Relaxed structures from a DFT study of interstitial C at the coincidence interface of RuAl(110) with Ti-terminated TiN(111)

They can include metastable forms and reference structures, such as a clean host or a free molecule. Learned potentials proposed many of the starting structures, and made any amorphous part.

A slab (Al78CN63Ru78Ti84, net moment 14.3 μB), relaxed in r2SCAN with the first 68 atoms held:
304
Lattice="-2.9827 8.4365 0 -17.8964 -4.2182 0 0 0 33.09" pbc="T T F"
N -14.542 -3.151 12.512
N -12.57 -0.913 12.497
N -15.535 -0.338 12.491
N -18.515 0.248 12.505
N -10.617 1.309 12.548
N -13.598 1.882 12.526
N -16.556 2.457 12.535
N -11.647 4.104 12.512
N -14.607 4.693 12.485
N -3.623 5.074 12.537
N -17.485 -2.55 12.551
N -9.612 -1.518 12.564
N -4.587 0.071 12.612
N -7.617 0.705 12.587
N -2.596 2.283 12.603
N -5.631 2.909 12.602
N -19.497 3.048 12.554
N -8.658 3.514 12.564
N -6.622 5.694 12.595
N -9.627 6.313 12.62
N -4.571 7.875 12.579
Ti -11.995 2.434 13.645
Ti -12.896 -2.577 13.671
Ti -15.791 -1.997 13.681
Ti -18.78 -1.41 13.663
Ti -7.98 -0.923 13.706
Ti -10.929 -0.317 13.71
Ti -13.887 0.222 13.735
Ti -16.855 0.752 13.744
Ti -19.837 1.321 13.712
Ti -8.972 1.828 13.741
Ti -14.958 3.036 13.662
Ti -3.946 3.429 13.73
Ti -17.883 3.623 13.701
Ti -20.792 4.231 13.72
Ti -12.997 5.222 13.688
Ti -4.922 6.165 13.694
Ti -7.95 6.827 13.738
Ti -2.849 0.608 13.771
Ti -5.904 1.201 13.764
Ti -7.011 4.033 13.758
Ti -10.038 4.619 13.76
Ru -15.47 -3.628 15.797
Ru -12.335 0.42 15.821
Ru -9.36 0.365 15.821
Ru -15.378 0.53 15.838
Ru -18.414 0.641 15.845
Ru -15.34 4.634 15.788
Ru -6.486 0.363 15.936
Ru -0.652 0.641 15.897
Ru -12.19 4.625 15.875
Ru -6.302 4.822 15.922
Ru -3.452 4.836 15.864
Al -13.932 -1.593 16.047
Ru -3.638 0.549 16
Ru -9.165 4.659 15.965
Al -10.859 -1.746 16.077
Al -17.003 -1.483 16.068
Al -13.752 2.548 16.07
Al -10.732 2.527 16.069
Al -7.798 2.546 16.138
Al -16.845 2.63 16.089
Al -2.088 2.718 16.123
Al -19.919 2.755 16.115
Al -7.808 -1.767 16.24
Al -4.996 2.647 16.172
Al -4.99 6.977 16.248
Al -7.888 6.814 16.363
Ti -17.89 -4.203 6.53
Ti -12.9 -2.586 6.501
Ti -15.892 -1.992 6.508
Ti -18.881 -1.392 6.531
Ti -7.922 -0.964 6.541
Ti -10.908 -0.364 6.515
Ti -13.898 0.226 6.502
Ti -16.889 0.818 6.508
Ti -19.877 1.419 6.528
Ti -8.919 1.845 6.538
Ti -11.9 2.445 6.516
Ti -14.89 3.041 6.504
Ti -17.882 3.633 6.511
Ti -9.914 4.658 6.541
Ti -12.895 5.257 6.517
Ti -4.96 6.248 6.55
Ti -2.974 0.623 6.55
Ti -5.944 1.236 6.554
Ti -3.969 3.437 6.551
Ti -6.941 4.049 6.556
Ti -7.932 6.863 6.556
N -16.224 -3.674 7.629
N -11.242 -2.048 7.623
N -14.23 -1.455 7.616
N -17.217 -0.861 7.63
N -9.254 0.165 7.648
N -12.239 0.762 7.623
N -15.228 1.354 7.615
N -18.214 1.952 7.63
N -10.25 2.979 7.647
N -13.234 3.574 7.622
N -16.222 4.166 7.616
N -11.243 5.792 7.648
N -6.275 -0.438 7.674
N -1.311 1.149 7.656
N -4.291 1.76 7.676
N -7.271 2.373 7.672
N -2.307 3.96 7.653
N -5.289 4.572 7.675
N -8.266 5.185 7.672
N -3.3 6.775 7.656
N -6.281 7.387 7.677
Ti -14.565 -3.139 8.823
Ti -17.542 -2.546 8.846
Ti -9.59 -1.515 8.845
Ti -12.573 -0.921 8.824
Ti -15.559 -0.326 8.828
Ti -18.543 0.272 8.846
Ti -10.586 1.294 8.848
Ti -13.571 1.888 8.825
Ti -16.552 2.481 8.828
Ti -19.532 3.083 8.848
Ti -14.569 4.705 8.827
Ti -4.623 0.086 8.899
Ti -7.605 0.695 8.877
Ti -2.628 2.278 8.875
Ti -5.613 2.891 8.889
Ti -8.599 3.507 8.881
Ti -11.586 4.111 8.85
Ti -3.628 5.094 8.871
Ti -6.613 5.707 8.886
Ti -9.594 6.317 8.874
Ti -4.621 7.908 8.875
N -12.906 -2.599 10.072
N -15.878 -2.01 10.081
N -18.864 -1.41 10.103
N -7.937 -0.978 10.125
N -10.921 -0.377 10.089
N -13.901 0.212 10.071
N -2.961 0.61 10.137
N -16.877 0.803 10.078
N -5.95 1.226 10.148
N -19.859 1.403 10.101
N -8.936 1.835 10.119
N -11.922 2.432 10.083
N -14.905 3.019 10.069
N -3.962 3.416 10.127
N -17.876 3.614 10.081
N -6.954 4.036 10.137
N -20.852 4.217 10.106
N -9.934 4.65 10.119
N -12.913 5.249 10.086
N -4.95 6.236 10.129
N -7.938 6.85 10.146
Ti -16.206 -3.687 11.35
Ti -11.242 -2.051 11.326
Ti -14.215 -1.462 11.312
Ti -17.205 -0.879 11.325
Ti -12.261 0.762 11.334
Ti -15.223 1.345 11.343
Ti -10.279 2.971 11.347
Ti -13.266 3.564 11.31
Ti -16.226 4.158 11.315
Ti -6.28 -0.448 11.389
Ti -9.279 0.17 11.362
Ti -1.287 1.131 11.378
Ti -4.27 1.754 11.418
Ti -18.197 1.917 11.35
Ti -7.277 2.36 11.392
Ti -2.309 3.938 11.36
Ti -5.303 4.562 11.386
Ti -8.296 5.195 11.406
Ti -11.267 5.785 11.373
Ti -3.272 6.752 11.365
Ti -6.266 7.378 11.399
Al -16.868 4.732 18.047
Al -16.899 -3.651 18.089
Ru -15.396 -1.578 18.089
Ru -12.379 -1.641 18.081
Ru -18.389 -1.538 18.136
Al -10.866 0.448 18.069
Al -16.879 0.544 18.076
Al -13.862 0.482 18.061
Ru -15.348 2.602 18.097
Ru -12.338 2.56 18.105
Ru -9.368 2.567 18.144
Ru -18.372 2.662 18.113
Al -13.845 4.673 18.062
Al -10.842 4.656 18.15
Al -1.973 4.784 18.101
Ru -9.386 -1.673 18.151
Al -7.918 0.464 18.152
Al -4.968 0.513 18.223
Al -1.991 0.568 18.173
Ru -6.414 2.605 18.186
Ru -3.458 2.655 18.175
Al -7.853 4.698 18.209
Al -4.911 4.752 18.169
Ru -3.453 6.902 18.183
Ru -9.395 6.783 18.275
Ru -6.409 6.863 18.279
Al -16.866 -1.581 20.235
Al -13.88 -1.607 20.207
Al -10.898 -1.63 20.235
Ru -18.358 0.529 20.223
Ru -15.367 0.507 20.203
Ru -12.377 0.483 20.201
Ru -9.409 0.478 20.239
Ru -0.452 0.543 20.249
Al -16.859 2.622 20.215
Al -13.861 2.596 20.211
Al -10.884 2.589 20.249
Ru -18.352 4.743 20.204
Ru -15.368 4.712 20.193
Ru -12.384 4.691 20.226
Al -7.93 -1.629 20.314
Ru -6.435 0.494 20.287
Ru -3.44 0.527 20.296
Al -19.838 2.642 20.264
Al -7.911 2.598 20.287
Al -4.926 2.622 20.3
Al -1.95 2.639 20.276
Ru -9.393 4.697 20.278
Ru -6.401 4.725 20.293
Ru -3.429 4.748 20.261
Al -4.909 6.856 20.332
Al -7.911 6.83 20.353
Ru -15.365 -1.599 22.34
Ru -12.388 -1.613 22.339
Al -16.861 0.511 22.332
Al -13.872 0.498 22.314
Al -10.899 0.494 22.337
Ru -18.343 2.623 22.349
Ru -15.354 2.611 22.322
Al -16.861 4.723 22.323
Al -13.879 4.713 22.325
Al -16.851 -3.701 22.353
Ru -18.346 -1.592 22.37
Ru -9.415 -1.617 22.378
Al -7.925 0.495 22.372
Al -4.934 0.508 22.39
Al -1.931 0.517 22.383
Ru -12.386 2.603 22.351
Ru -9.407 2.604 22.38
Ru -6.421 2.613 22.4
Ru -3.432 2.622 22.398
Al -10.902 4.71 22.356
Al -7.91 4.718 22.386
Al -4.911 4.731 22.392
Al -1.937 4.735 22.369
Ru -9.411 6.824 22.417
Ru -6.423 6.838 22.41
Ru -3.422 6.845 22.392
Al -13.876 -1.611 24.441
Ru -15.356 0.502 24.425
Ru -12.386 0.499 24.43
Al -16.815 2.614 24.399
Ru -15.363 4.723 24.428
Ru -12.391 4.717 24.444
Al -16.852 -1.595 24.464
Al -10.903 -1.609 24.46
Al -7.922 -1.608 24.496
Ru -18.345 0.522 24.476
Ru -9.413 0.5 24.457
Ru -6.429 0.505 24.474
Ru -3.439 0.513 24.479
Ru -0.439 0.5 24.491
Al -19.827 2.619 24.461
Al -13.877 2.611 24.454
Al -10.904 2.609 24.471
Al -7.919 2.612 24.488
Al -4.924 2.621 24.496
Al -1.934 2.612 24.491
Ru -18.345 4.715 24.464
Ru -9.412 4.715 24.468
Ru -6.423 4.718 24.48
Ru -3.425 4.739 24.5
Al -7.912 6.831 24.518
Al -4.954 6.836 24.457
Ru -15.34 -1.586 26.549
Ru -12.391 -1.596 26.545
Al -16.83 0.487 26.543
Al -13.87 0.524 26.523
Al -10.906 0.512 26.538
Ru -15.385 2.616 26.543
Al -16.837 4.741 26.539
Al -13.892 4.72 26.531
Al -10.91 4.726 26.547
Al -16.831 -3.665 26.571
Ru -18.333 -1.602 26.576
Ru -9.427 -1.609 26.567
Al -7.93 0.496 26.555
Al -4.937 0.484 26.564
Al -1.945 0.522 26.573
Ru -18.335 2.613 26.612
Ru -12.391 2.619 26.555
Ru -9.41 2.616 26.57
Ru -6.427 2.603 26.581
Ru -3.446 2.596 26.587
Al -7.911 4.729 26.562
Al -4.937 4.703 26.575
Al -1.938 4.674 26.578
Ru -9.417 6.825 26.589
Ru -6.392 6.831 26.593
Ru -3.417 6.834 26.637
C -19.815 2.629 27.704
